Relaxed structures from a DFT study of the fcc Rh(111) / 3.6 Si atoms per nm² / fcc Rh(111) junction

They can include metastable forms and reference structures, such as a clean host or a free molecule. Learned potentials proposed many of the starting structures, and made any amorphous part.

The stack (Rh88Si2), relaxed in r2SCAN under constraints:
90
Lattice="8.0623 0 0 -4.0312 6.9822 0 0 0 33" pbc="T T F"
Rh 0 1.552 6.5
Rh 2.687 1.552 6.5
Rh 5.375 1.552 6.5
Rh -1.344 3.879 6.5
Rh 1.344 3.879 6.5
Rh 4.031 3.879 6.5
Rh -2.687 6.206 6.5
Rh 0 6.206 6.5
Rh 2.687 6.206 6.5
Rh 1.344 0.776 8.694
Rh 4.031 0.776 8.694
Rh 6.719 0.776 8.694
Rh 0 3.103 8.694
Rh 2.687 3.103 8.694
Rh 5.375 3.103 8.694
Rh -1.344 5.431 8.694
Rh 1.344 5.431 8.694
Rh 4.031 5.431 8.694
Rh 0.001 0 10.859
Rh 2.686 0 10.859
Rh 5.375 0.003 10.866
Rh -1.342 2.328 10.859
Rh 1.344 2.328 10.853
Rh 4.029 2.328 10.859
Rh -0.002 4.654 10.866
Rh 2.689 4.654 10.866
Rh 5.375 4.652 10.865
Rh 0.007 1.547 13.05
Rh 2.681 1.547 13.05
Rh 5.375 1.559 13.065
Rh -1.347 3.893 13.079
Rh 1.344 3.889 13.064
Rh 4.034 3.893 13.079
Rh -2.687 6.191 13.064
Rh 0.006 6.216 13.061
Rh 2.682 6.216 13.061
Rh -1.312 2.335 15.235
Rh 1.344 2.334 15.234
Rh 4 2.335 15.235
Rh 0.006 0.007 15.259
Rh 2.681 0.007 15.259
Rh 5.375 0.042 15.299
Rh -0.008 4.675 15.296
Rh 2.696 4.675 15.296
Rh 5.375 4.607 15.386
Rh -0.014 1.619 17.441
Rh 2.701 1.619 17.441
Rh 5.375 1.947 17.439
Rh 1.344 3.884 17.446
Si -1.217 3.973 17.436
Si 3.904 3.973 17.436
Rh -0.022 6.252 17.443
Rh 2.709 6.252 17.443
Rh -2.687 6.153 17.453
Rh 0 0.031 19.623
Rh 2.688 0.031 19.623
Rh 5.375 0.064 19.575
Rh -1.326 2.374 19.65
Rh 1.344 2.357 19.649
Rh 4.013 2.374 19.65
Rh -0.013 4.693 19.597
Rh 2.7 4.693 19.597
Rh 5.375 4.653 19.561
Rh 1.344 0.815 21.831
Rh 4.032 0.818 21.827
Rh 6.717 0.818 21.827
Rh 0.005 3.159 21.833
Rh 2.682 3.159 21.833
Rh 5.375 3.151 21.821
Rh -1.341 5.474 21.823
Rh 1.344 5.489 21.825
Rh 4.028 5.474 21.823
Rh 0 1.6 23.994
Rh 2.687 1.6 23.994
Rh 5.375 1.6 23.994
Rh -1.344 3.927 23.994
Rh 1.344 3.927 23.994
Rh 4.031 3.927 23.994
Rh -2.687 6.254 23.994
Rh 0 6.254 23.994
Rh 2.687 6.254 23.994
Rh 0 0.048 26.188
Rh 2.687 0.048 26.188
Rh 5.375 0.048 26.188
Rh -1.344 2.375 26.188
Rh 1.344 2.375 26.188
Rh 4.031 2.375 26.188
Rh -2.687 4.703 26.188
Rh 0 4.703 26.188
Rh 2.687 4.703 26.188

The stack (Rh88Si2), relaxed in r2SCAN under constraints:
90
Lattice="8.0623 0 0 -4.0312 6.9822 0 0 0 33" pbc="T T F"
Rh 0 1.552 6.5
Rh 2.687 1.552 6.5
Rh 5.375 1.552 6.5
Rh -1.344 3.879 6.5
Rh 1.344 3.879 6.5
Rh 4.031 3.879 6.5
Rh -2.687 6.206 6.5
Rh 0 6.206 6.5
Rh 2.687 6.206 6.5
Rh 1.344 0.776 8.694
Rh 4.031 0.776 8.694
Rh 6.719 0.776 8.694
Rh 0 3.103 8.694
Rh 2.687 3.103 8.694
Rh 5.375 3.103 8.694
Rh -1.344 5.431 8.694
Rh 1.344 5.431 8.694
Rh 4.031 5.431 8.694
Rh 2.69 0.002 10.856
Rh 5.375 0 10.868
Rh 8.06 0.001 10.861
Rh 1.345 2.327 10.854
Rh 4.031 2.325 10.857
Rh 6.716 2.326 10.86
Rh -2.689 4.656 10.856
Rh 0.001 4.658 10.86
Rh 2.686 4.657 10.862
Rh 5.377 1.542 13.085
Rh 0.008 1.557 13.05
Rh 2.68 1.555 13.054
Rh -1.351 3.882 13.066
Rh 1.343 3.868 13.05
Rh 4.038 3.88 13.063
Rh -2.686 6.2 13.065
Rh 0.007 6.208 13.084
Rh 2.681 6.21 13.078
Si 1.36 6.974 15.223
Rh 2.73 0.014 15.266
Rh 8.023 0.018 15.258
Rh 1.351 2.324 15.269
Rh 4.039 2.286 15.266
Rh 6.719 2.323 15.276
Rh -2.667 4.644 15.277
Rh 0.004 4.658 15.278
Rh 2.654 4.68 15.259
Rh -0.031 1.593 17.435
Rh 2.681 1.556 17.438
Rh 5.382 1.565 17.421
Si -1.358 3.888 17.43
Rh 1.293 3.887 17.435
Rh 4.063 3.884 17.411
Rh -2.677 6.18 17.412
Rh -0.008 6.195 17.421
Rh 2.649 6.23 17.396
Rh 1.341 0.781 19.614
Rh 4.016 0.784 19.619
Rh 6.714 0.774 19.612
Rh -0.019 3.114 19.605
Rh 2.682 3.104 19.614
Rh 5.376 3.116 19.594
Rh -1.354 5.422 19.594
Rh 1.342 5.436 19.613
Rh 4.019 5.437 19.617
Rh -0.006 1.556 21.828
Rh 2.679 1.556 21.835
Rh 5.37 1.555 21.824
Rh -1.351 3.884 21.816
Rh 1.337 3.882 21.828
Rh 4.028 3.885 21.824
Rh -2.693 6.206 21.824
Rh -0.005 6.209 21.825
Rh 2.68 6.211 21.82
Rh 2.681 0.004 23.988
Rh 5.369 0.004 23.988
Rh 8.056 0.004 23.988
Rh 1.337 2.331 23.988
Rh 4.025 2.331 23.988
Rh 6.712 2.331 23.988
Rh -0.006 4.658 23.988
Rh 2.681 4.658 23.988
Rh 5.369 4.658 23.988
Rh 1.337 0.779 26.183
Rh 4.025 0.779 26.183
Rh 6.712 0.779 26.183
Rh -0.006 3.107 26.183
Rh 2.681 3.107 26.183
Rh 5.369 3.107 26.183
Rh -1.35 5.434 26.183
Rh 1.337 5.434 26.183
Rh 4.025 5.434 26.183

The stack (Rh88Si2), relaxed in r2SCAN under constraints:
90
Lattice="8.0623 0 0 -4.0312 6.9822 0 0 0 33" pbc="T T F"
Rh 0 1.552 6.5
Rh 2.687 1.552 6.5
Rh 5.375 1.552 6.5
Rh -1.344 3.879 6.5
Rh 1.344 3.879 6.5
Rh 4.031 3.879 6.5
Rh -2.687 6.206 6.5
Rh 0 6.206 6.5
Rh 2.687 6.206 6.5
Rh 1.344 0.776 8.694
Rh 4.031 0.776 8.694
Rh 6.719 0.776 8.694
Rh 0 3.103 8.694
Rh 2.687 3.103 8.694
Rh 5.375 3.103 8.694
Rh -1.344 5.431 8.694
Rh 1.344 5.431 8.694
Rh 4.031 5.431 8.694
Rh 0 0.003 10.866
Rh 2.687 0.003 10.86
Rh 5.375 0.001 10.852
Rh 1.34 2.33 10.864
Rh 4.029 2.328 10.859
Rh 6.718 2.326 10.859
Rh -2.686 4.654 10.866
Rh 0.001 4.657 10.859
Rh 2.686 4.654 10.866
Rh 5.367 1.545 13.047
Rh 0 6.215 13.048
Rh 0.015 1.544 13.08
Rh 2.675 1.558 13.063
Rh -1.338 3.875 13.064
Rh 1.357 3.869 13.08
Rh 4.044 3.879 13.062
Rh -2.681 6.195 13.063
Rh 2.699 6.199 13.067
Rh 6.708 2.297 15.229
Rh 0.023 4.68 15.229
Rh 1.352 6.978 15.231
Rh 0.024 0.001 15.299
Rh 2.699 0.003 15.259
Rh 4.034 2.318 15.259
Rh -2.65 4.634 15.303
Rh 2.701 4.636 15.3
Rh 1.298 2.354 15.382
Rh 5.442 1.532 17.425
Rh 2.64 1.579 17.44
Rh -0.972 3.666 17.428
Rh 4.069 3.835 17.433
Rh -2.63 6.196 17.433
Rh 0.051 6.161 17.426
Rh 2.692 6.206 17.434
Si 0.027 1.388 17.451
Si 1.499 3.94 17.451
Rh 1.342 2.33 19.546
Rh 4.059 2.308 19.625
Rh 6.734 2.286 19.641
Rh -2.627 4.621 19.574
Rh 2.726 4.632 19.588
Rh 0.045 4.663 19.641
Rh -3.992 6.964 19.59
Rh -1.312 6.969 19.625
Rh 1.364 6.972 19.649
Rh 0.037 1.534 21.808
Rh 2.713 1.537 21.826
Rh 5.4 1.536 21.83
Rh -1.311 3.862 21.817
Rh 1.379 3.858 21.807
Rh 4.063 3.867 21.822
Rh -2.661 6.186 21.821
Rh 0.027 6.193 21.83
Rh 2.719 6.189 21.82
Rh 1.374 0.759 23.987
Rh 4.062 0.759 23.987
Rh 6.749 0.759 23.987
Rh 0.031 3.086 23.987
Rh 2.718 3.086 23.987
Rh 5.406 3.086 23.987
Rh -1.313 5.414 23.987
Rh 1.374 5.414 23.987
Rh 4.062 5.414 23.987
Rh -1.313 2.311 26.181
Rh 1.374 2.311 26.181
Rh 4.062 2.311 26.181
Rh -2.657 4.638 26.181
Rh 0.031 4.638 26.181
Rh 2.718 4.638 26.181
Rh -4 6.965 26.181
Rh -1.313 6.965 26.181
Rh 1.374 6.965 26.181

The stack (Rh87Si2), relaxed in r2SCAN under constraints:
89
Lattice="8.0623 0 0 -4.0312 6.9822 0 0 0 33" pbc="T T F"
Rh 0 1.552 6.5
Rh 2.687 1.552 6.5
Rh 5.375 1.552 6.5
Rh -1.344 3.879 6.5
Rh 1.344 3.879 6.5
Rh 4.031 3.879 6.5
Rh -2.687 6.206 6.5
Rh 0 6.206 6.5
Rh 2.687 6.206 6.5
Rh 1.344 0.776 8.694
Rh 4.031 0.776 8.694
Rh 6.719 0.776 8.694
Rh 0 3.103 8.694
Rh 2.687 3.103 8.694
Rh 5.375 3.103 8.694
Rh -1.344 5.431 8.694
Rh 1.344 5.431 8.694
Rh 4.031 5.431 8.694
Rh 0 0.006 10.871
Rh 5.373 0 10.853
Rh -1.342 2.327 10.862
Rh 1.342 2.326 10.86
Rh 4.032 2.325 10.854
Rh -2.682 4.651 10.888
Rh 0 4.651 10.862
Rh 2.681 4.65 10.87
Rh -1.343 6.981 10.854
Rh -0.001 1.571 13.084
Rh 2.679 1.556 13.05
Rh 5.384 1.553 13.055
Rh -1.328 3.87 13.091
Rh 1.327 3.87 13.082
Rh 4.02 3.883 13.063
Rh -2.696 6.216 13.063
Rh 0.003 6.198 13.054
Rh 2.69 6.206 13.055
Rh 4.015 0.784 15.208
Rh 5.387 3.095 15.247
Rh -1.332 5.423 15.248
Rh 1.35 0.8 15.261
Rh 6.741 0.792 15.251
Rh 2.669 3.086 15.258
Rh 1.342 5.402 15.251
Rh 4.036 5.427 15.261
Rh 0.007 3.099 15.68
Rh 0.004 0.036 17.401
Rh 2.706 0.025 17.402
Rh 5.348 0.016 17.399
Si 6.551 2.232 17.403
Rh 4.02 2.299 17.402
Rh -2.648 4.632 17.401
Rh 2.66 4.635 17.401
Si 0 4.849 17.403
Rh 0.005 3.1 19.131
Rh 1.346 0.802 19.539
Rh 2.666 3.088 19.54
Rh 1.341 5.401 19.549
Rh 4.037 5.428 19.538
Rh 4.014 0.786 19.589
Rh 6.743 0.795 19.551
Rh 5.387 3.1 19.557
Rh -1.335 5.422 19.555
Rh -0.003 1.566 21.732
Rh -1.334 3.874 21.726
Rh 1.331 3.875 21.733
Rh 4.02 3.881 21.749
Rh 2.679 1.557 21.757
Rh 5.382 1.553 21.754
Rh -2.695 6.216 21.75
Rh 0.002 6.2 21.753
Rh 2.688 6.207 21.754
Rh -0.001 0.001 23.913
Rh 2.686 0.001 23.913
Rh 5.374 0.001 23.913
Rh -1.345 2.329 23.913
Rh 1.342 2.329 23.913
Rh 4.03 2.329 23.913
Rh -2.689 4.656 23.913
Rh -0.001 4.656 23.913
Rh 2.686 4.656 23.913
Rh 1.342 0.777 26.107
Rh 4.03 0.777 26.107
Rh 6.717 0.777 26.107
Rh -0.001 3.105 26.107
Rh 2.686 3.105 26.107
Rh 5.374 3.105 26.107
Rh -1.345 5.432 26.107
Rh 1.342 5.432 26.107
Rh 4.03 5.432 26.107

The stack (Rh89Si2), relaxed in r2SCAN under constraints:
91
Lattice="8.0623 0 0 -4.0312 6.9822 0 0 0 33" pbc="T T F"
Rh 0 1.552 6.5
Rh 2.687 1.552 6.5
Rh 5.375 1.552 6.5
Rh -1.344 3.879 6.5
Rh 1.344 3.879 6.5
Rh 4.031 3.879 6.5
Rh -2.687 6.206 6.5
Rh 0 6.206 6.5
Rh 2.687 6.206 6.5
Rh 1.344 0.776 8.694
Rh 4.031 0.776 8.694
Rh 6.719 0.776 8.694
Rh 0 3.103 8.694
Rh 2.687 3.103 8.694
Rh 5.375 3.103 8.694
Rh -1.344 5.431 8.694
Rh 1.344 5.431 8.694
Rh 4.031 5.431 8.694
Rh 2.691 0.006 10.851
Rh 5.375 0 10.867
Rh -1.344 2.327 10.867
Rh 1.338 2.331 10.87
Rh 4.034 2.325 10.882
Rh 5.371 4.648 10.851
Rh -0.004 4.657 10.865
Rh 2.681 4.657 10.87
Rh -4.031 6.981 10.865
Rh -2.672 6.199 13.022
Rh -0.011 1.547 13.081
Rh 5.381 1.549 13.087
Rh 2.695 1.558 13.064
Rh -1.353 3.878 13.074
Rh 1.339 3.883 13.078
Rh 4.03 3.871 13.063
Rh -0.002 6.217 13.074
Rh 2.687 6.219 13.082
Rh 1.387 0.707 15.174
Rh -0.024 3.122 15.245
Rh 1.313 5.444 15.245
Rh 4.117 5.429 15.173
Rh 4.032 0.787 15.294
Rh 2.664 3.119 15.285
Rh 5.366 3.1 15.294
Rh -1.315 5.416 15.305
Rh 6.763 0.751 15.364
Rh 1.023 2.031 17.292
Rh 2.789 5.095 17.289
Rh 4.043 2.324 17.431
Rh -2.681 4.723 17.519
Rh -1.396 6.947 17.519
Rh 5.29 0.09 17.593
Rh 6.603 2.361 17.589
Rh 0.073 4.618 17.59
Si 7.97 0.061 17.887
Si 2.335 3.318 18.491
Rh -0.111 1.63 19.826
Rh 5.27 1.619 19.817
Rh -1.47 3.939 19.795
Rh -2.795 6.275 19.783
Rh -0.111 6.295 19.795
Rh 2.569 6.271 19.825
Rh 2.584 1.523 19.889
Rh 4.011 3.992 19.892
Rh 1.043 4.059 20.073
Rh 1.227 0.846 22.062
Rh 6.611 0.845 22.064
Rh 3.928 0.852 22.07
Rh -0.134 3.155 22.14
Rh 2.573 3.176 22.092
Rh 5.263 3.163 22.071
Rh -1.447 5.496 22.074
Rh 1.236 5.531 22.141
Rh 3.92 5.507 22.063
Rh 2.572 0.072 24.251
Rh 5.26 0.072 24.251
Rh 7.947 0.072 24.251
Rh 1.229 2.4 24.251
Rh 3.916 2.4 24.251
Rh 6.603 2.4 24.251
Rh -0.115 4.727 24.251
Rh 2.572 4.727 24.251
Rh 5.26 4.727 24.251
Rh -0.115 1.624 26.446
Rh 2.572 1.624 26.446
Rh 5.26 1.624 26.446
Rh -1.459 3.951 26.446
Rh 1.229 3.951 26.446
Rh 3.916 3.951 26.446
Rh -2.803 6.279 26.446
Rh -0.115 6.279 26.446
Rh 2.572 6.279 26.446

One of the parted halves (Rh52Si2), relaxed in r2SCAN with the first 18 atoms held:
54
Lattice="8.0623 0 0 -4.0312 6.9822 0 0 0 33" pbc="T T F"
Rh 1.31 2.311 24.005
Rh 3.997 2.311 24.005
Rh 6.685 2.311 24.005
Rh -0.034 4.638 24.005
Rh 2.654 4.638 24.005
Rh 5.341 4.638 24.005
Rh -1.378 6.965 24.005
Rh 1.31 6.965 24.005
Rh 3.997 6.965 24.005
Rh -0.034 1.535 26.2
Rh 2.654 1.535 26.2
Rh 5.341 1.535 26.2
Rh -1.378 3.862 26.2
Rh 1.31 3.862 26.2
Rh 3.997 3.862 26.2
Rh -2.721 6.19 26.2
Rh -0.034 6.19 26.2
Rh 2.654 6.19 26.2
Rh 2.308 3.286 15.206
Rh -1.092 5.245 15.23
Rh 1.312 0.732 15.282
Rh 6.708 0.742 15.265
Rh 3.991 0.773 15.281
Rh 5.32 3.08 15.281
Rh 4.024 5.424 15.283
Si -0.134 2.94 15.399
Si 1.386 5.572 15.397
Rh 1.301 2.31 17.442
Rh 3.964 2.33 17.391
Rh 6.675 2.316 17.44
Rh 2.649 4.645 17.442
Rh 5.367 4.637 17.411
Rh -1.366 6.943 17.414
Rh 1.298 6.971 17.44
Rh 4.007 6.96 17.443
Rh -0.021 4.631 17.478
Rh -0.044 1.533 19.617
Rh 2.666 1.527 19.629
Rh -1.383 3.855 19.641
Rh 1.322 3.857 19.62
Rh 4.009 3.857 19.629
Rh -2.714 6.185 19.615
Rh -0.029 6.198 19.64
Rh 2.651 6.2 19.616
Rh 5.321 1.546 19.659
Rh 1.303 0.758 21.838
Rh 3.99 0.754 21.832
Rh 6.684 0.76 21.836
Rh -0.03 3.085 21.832
Rh 2.657 3.085 21.834
Rh 5.343 3.096 21.832
Rh -1.38 5.415 21.839
Rh 1.313 5.411 21.832
Rh 3.995 5.42 21.838

One of the parted halves (Rh35Si), relaxed in r2SCAN with the first 18 atoms held:
36
Lattice="8.0623 0 0 -4.0312 6.9822 0 0 0 33" pbc="T T F"
Rh 0 1.552 6.5
Rh 2.687 1.552 6.5
Rh 5.375 1.552 6.5
Rh -1.344 3.879 6.5
Rh 1.344 3.879 6.5
Rh 4.031 3.879 6.5
Rh -2.687 6.206 6.5
Rh 0 6.206 6.5
Rh 2.687 6.206 6.5
Rh 1.344 0.776 8.694
Rh 4.031 0.776 8.694
Rh 6.719 0.776 8.694
Rh 0 3.103 8.694
Rh 2.687 3.103 8.694
Rh 5.375 3.103 8.694
Rh -1.344 5.431 8.694
Rh 1.344 5.431 8.694
Rh 4.031 5.431 8.694
Rh 6.711 2.325 10.849
Rh 5.374 0.008 10.851
Rh 1.343 2.336 10.856
Rh 4.037 2.325 10.85
Rh 0.009 4.649 10.858
Rh 2.678 4.65 10.857
Rh -2.688 4.661 10.855
Rh -4.025 6.977 10.858
Rh -1.349 6.978 10.86
Si 1.345 3.88 12.876
Rh 0.007 1.585 13.025
Rh 2.676 1.587 13.026
Rh 5.372 1.551 13.02
Rh -1.324 3.872 13.027
Rh 4.007 3.875 13.027
Rh -2.688 6.207 13.018
Rh 0.025 6.178 13.028
Rh 2.665 6.185 13.027

One of the parted halves (Rh53Si), relaxed in r2SCAN with the first 18 atoms held:
54
Lattice="8.0623 0 0 -4.0312 6.9822 0 0 0 33" pbc="T T F"
Rh 1.31 2.311 24.005
Rh 3.997 2.311 24.005
Rh 6.685 2.311 24.005
Rh -0.034 4.638 24.005
Rh 2.654 4.638 24.005
Rh 5.341 4.638 24.005
Rh -1.378 6.965 24.005
Rh 1.31 6.965 24.005
Rh 3.997 6.965 24.005
Rh -0.034 1.535 26.2
Rh 2.654 1.535 26.2
Rh 5.341 1.535 26.2
Rh -1.378 3.862 26.2
Rh 1.31 3.862 26.2
Rh 3.997 3.862 26.2
Rh -2.721 6.19 26.2
Rh -0.034 6.19 26.2
Rh 2.654 6.19 26.2
Rh 1.319 0.719 15.28
Rh 3.985 0.719 15.279
Rh 6.683 0.756 15.279
Rh -0.06 3.11 15.279
Rh 2.653 3.083 15.287
Rh 5.368 3.113 15.278
Rh 1.281 5.418 15.278
Rh 4.023 5.42 15.278
Si -1.376 5.412 15.435
Rh 1.317 2.315 17.433
Rh 3.99 2.315 17.431
Rh 6.684 2.304 17.438
Rh -0.042 4.643 17.443
Rh 2.653 4.629 17.433
Rh 5.349 4.643 17.442
Rh -1.378 6.957 17.444
Rh 1.315 6.967 17.439
Rh 3.991 6.967 17.439
Rh -0.027 1.539 19.617
Rh 2.654 1.547 19.641
Rh 5.334 1.539 19.617
Rh -1.378 3.858 19.618
Rh 1.319 3.857 19.643
Rh 3.987 3.857 19.642
Rh -2.725 6.192 19.617
Rh -0.031 6.192 19.618
Rh 2.653 6.183 19.617
Rh 1.307 0.758 21.836
Rh 4 0.757 21.836
Rh 6.685 0.76 21.837
Rh -0.038 3.086 21.837
Rh 2.654 3.088 21.832
Rh 5.345 3.086 21.836
Rh -1.378 5.414 21.826
Rh 1.309 5.418 21.836
Rh 3.998 5.418 21.836

One of the parted halves (Rh52Si2), relaxed in r2SCAN with the first 18 atoms held:
54
Lattice="8.0623 0 0 -4.0312 6.9822 0 0 0 33" pbc="T T F"
Rh 1.31 2.311 24.005
Rh 3.997 2.311 24.005
Rh 6.685 2.311 24.005
Rh -0.034 4.638 24.005
Rh 2.654 4.638 24.005
Rh 5.341 4.638 24.005
Rh -1.378 6.965 24.005
Rh 1.31 6.965 24.005
Rh 3.997 6.965 24.005
Rh -0.034 1.535 26.2
Rh 2.654 1.535 26.2
Rh 5.341 1.535 26.2
Rh -1.378 3.862 26.2
Rh 1.31 3.862 26.2
Rh 3.997 3.862 26.2
Rh -2.721 6.19 26.2
Rh -0.034 6.19 26.2
Rh 2.654 6.19 26.2
Rh -0.374 3.282 15.207
Rh 4.282 5.246 15.23
Rh 4.02 0.742 15.266
Rh 6.685 0.733 15.282
Rh 1.303 0.774 15.281
Rh 2.633 3.08 15.281
Rh 1.335 5.424 15.283
Si 5.241 2.943 15.4
Si -1.303 5.57 15.397
Rh 1.276 2.33 17.391
Rh 3.988 2.316 17.441
Rh 6.675 2.31 17.441
Rh -0.039 4.645 17.441
Rh 2.679 4.637 17.411
Rh 4.009 6.944 17.413
Rh -1.39 6.971 17.44
Rh 1.319 6.959 17.443
Rh 5.353 4.631 17.478
Rh -0.022 1.527 19.629
Rh 5.331 1.533 19.616
Rh -1.366 3.856 19.621
Rh 1.322 3.857 19.629
Rh 3.992 3.855 19.641
Rh -2.717 6.199 19.64
Rh -0.037 6.2 19.616
Rh 2.661 6.186 19.615
Rh 2.633 1.546 19.659
Rh 1.302 0.754 21.832
Rh 3.996 0.761 21.836
Rh 6.678 0.758 21.838
Rh -0.031 3.085 21.835
Rh 2.655 3.096 21.832
Rh 5.345 3.085 21.832
Rh -1.374 5.411 21.833
Rh 1.308 5.42 21.838
Rh 3.995 5.415 21.839

One of the parted halves (Rh35Si), relaxed in r2SCAN with the first 18 atoms held:
36
Lattice="8.0623 0 0 -4.0312 6.9822 0 0 0 33" pbc="T T F"
Rh 0 1.552 6.5
Rh 2.687 1.552 6.5
Rh 5.375 1.552 6.5
Rh -1.344 3.879 6.5
Rh 1.344 3.879 6.5
Rh 4.031 3.879 6.5
Rh -2.687 6.206 6.5
Rh 0 6.206 6.5
Rh 2.687 6.206 6.5
Rh 1.344 0.776 8.694
Rh 4.031 0.776 8.694
Rh 6.719 0.776 8.694
Rh 0 3.103 8.694
Rh 2.687 3.103 8.694
Rh 5.375 3.103 8.694
Rh -1.344 5.431 8.694
Rh 1.344 5.431 8.694
Rh 4.031 5.431 8.694
Rh 0.006 4.652 10.85
Rh 2.68 4.653 10.85
Rh 5.375 0.006 10.856
Rh 1.344 2.336 10.851
Rh 4.037 2.323 10.859
Rh 6.712 2.323 10.858
Rh -2.687 4.664 10.856
Rh -4.022 6.977 10.858
Rh -1.353 6.977 10.858
Si -2.688 6.207 12.878
Rh 0.022 1.531 13.026
Rh 2.662 1.527 13.027
Rh 5.374 1.552 13.018
Rh -1.354 3.914 13.025
Rh 1.344 3.88 13.02
Rh 4.04 3.911 13.024
Rh -0.025 6.202 13.026
Rh 2.713 6.202 13.028

One of the parted halves (Rh53Si), relaxed in r2SCAN with the first 18 atoms held:
54
Lattice="8.0623 0 0 -4.0312 6.9822 0 0 0 33" pbc="T T F"
Rh 1.31 2.311 24.005
Rh 3.997 2.311 24.005
Rh 6.685 2.311 24.005
Rh -0.034 4.638 24.005
Rh 2.654 4.638 24.005
Rh 5.341 4.638 24.005
Rh -1.378 6.965 24.005
Rh 1.31 6.965 24.005
Rh 3.997 6.965 24.005
Rh -0.034 1.535 26.2
Rh 2.654 1.535 26.2
Rh 5.341 1.535 26.2
Rh -1.378 3.862 26.2
Rh 1.31 3.862 26.2
Rh 3.997 3.862 26.2
Rh -2.721 6.19 26.2
Rh -0.034 6.19 26.2
Rh 2.654 6.19 26.2
Rh 1.284 0.784 15.278
Rh 3.998 0.756 15.286
Rh 6.711 0.783 15.278
Rh 2.625 3.092 15.278
Rh 5.369 3.091 15.278
Rh -1.366 5.373 15.279
Rh 1.3 5.375 15.279
Rh 3.999 5.411 15.279
Si -0.035 3.085 15.435
Rh 1.302 2.315 17.443
Rh 3.997 2.302 17.433
Rh 6.693 2.315 17.443
Rh -0.033 4.629 17.444
Rh 2.66 4.639 17.439
Rh 5.336 4.64 17.439
Rh -1.371 6.97 17.431
Rh 1.303 6.97 17.432
Rh 3.998 6.958 17.438
Rh -0.034 1.531 19.617
Rh 2.664 1.53 19.642
Rh 5.331 1.53 19.642
Rh -1.381 3.865 19.617
Rh 1.314 3.865 19.617
Rh 3.997 3.856 19.616
Rh -2.714 6.194 19.617
Rh -0.034 6.201 19.641
Rh 2.647 6.194 19.616
Rh 1.306 0.758 21.836
Rh 3.997 0.76 21.832
Rh 6.688 0.759 21.836
Rh -0.034 3.087 21.826
Rh 2.653 3.09 21.836
Rh 5.342 3.09 21.836
Rh -1.381 5.412 21.836
Rh 1.313 5.412 21.836
Rh 3.997 5.415 21.837

One of the parted halves (Rh43Si2), relaxed in r2SCAN with the first 18 atoms held:
45
Lattice="8.0623 0 0 -4.0312 6.9822 0 0 0 33" pbc="T T F"
Rh 0 1.552 6.5
Rh 2.687 1.552 6.5
Rh 5.375 1.552 6.5
Rh -1.344 3.879 6.5
Rh 1.344 3.879 6.5
Rh 4.031 3.879 6.5
Rh -2.687 6.206 6.5
Rh 0 6.206 6.5
Rh 2.687 6.206 6.5
Rh 1.344 0.776 8.694
Rh 4.031 0.776 8.694
Rh 6.719 0.776 8.694
Rh 0 3.103 8.694
Rh 2.687 3.103 8.694
Rh 5.375 3.103 8.694
Rh -1.344 5.431 8.694
Rh 1.344 5.431 8.694
Rh 4.031 5.431 8.694
Rh 4.014 6.972 10.842
Rh 2.682 0.002 10.878
Rh 5.388 0.008 10.867
Rh -1.34 2.319 10.855
Rh 1.345 2.319 10.878
Rh 4.038 2.33 10.881
Rh 0.013 4.66 10.876
Rh 2.7 4.662 10.867
Rh 5.37 4.661 10.855
Rh -1.337 3.883 13.02
Rh -0.012 1.546 13.067
Rh 2.698 1.557 13.067
Rh 5.388 1.575 13.096
Rh 1.335 3.869 13.067
Rh 4.056 3.879 13.097
Rh -2.7 6.201 13.068
Rh -0.014 6.203 13.068
Rh 2.654 6.188 13.11
Si 0.104 2.967 15.105
Si -1.41 5.59 15.105
Rh 1.363 0.787 15.244
Rh 4.031 0.803 15.227
Rh 6.71 0.753 15.224
Rh 2.713 3.086 15.226
Rh 4.005 5.438 15.223
Rh 5.706 3.295 15.281
Rh 1.073 5.274 15.29

One of the parted halves (Rh45), relaxed in r2SCAN with the first 18 atoms held:
45
Lattice="8.0623 0 0 -4.0312 6.9822 0 0 0 33" pbc="T T F"
Rh 1.31 2.311 24.005
Rh 3.997 2.311 24.005
Rh 6.685 2.311 24.005
Rh -0.034 4.638 24.005
Rh 2.654 4.638 24.005
Rh 5.341 4.638 24.005
Rh -1.378 6.965 24.005
Rh 1.31 6.965 24.005
Rh 3.997 6.965 24.005
Rh -0.034 1.535 26.2
Rh 2.654 1.535 26.2
Rh 5.341 1.535 26.2
Rh -1.378 3.862 26.2
Rh 1.31 3.862 26.2
Rh 3.997 3.862 26.2
Rh -2.721 6.19 26.2
Rh -0.034 6.19 26.2
Rh 2.654 6.19 26.2
Rh 1.309 2.306 17.477
Rh 3.997 2.309 17.477
Rh 6.687 2.307 17.477
Rh -0.035 4.636 17.477
Rh 2.656 4.634 17.477
Rh 5.34 4.633 17.477
Rh -1.376 6.961 17.477
Rh 1.309 6.961 17.477
Rh 3.997 6.964 17.477
Rh -0.034 1.534 19.628
Rh 2.654 1.532 19.628
Rh 5.341 1.533 19.629
Rh -1.377 3.86 19.629
Rh 1.31 3.86 19.629
Rh 3.997 3.861 19.628
Rh -2.721 6.188 19.629
Rh -0.034 6.188 19.628
Rh 2.653 6.187 19.628
Rh 1.31 0.758 21.82
Rh 3.997 0.758 21.82
Rh 6.685 0.758 21.82
Rh -0.034 3.086 21.82
Rh 2.654 3.086 21.82
Rh 5.341 3.086 21.82
Rh -1.377 5.413 21.82
Rh 1.31 5.413 21.82
Rh 3.997 5.413 21.82
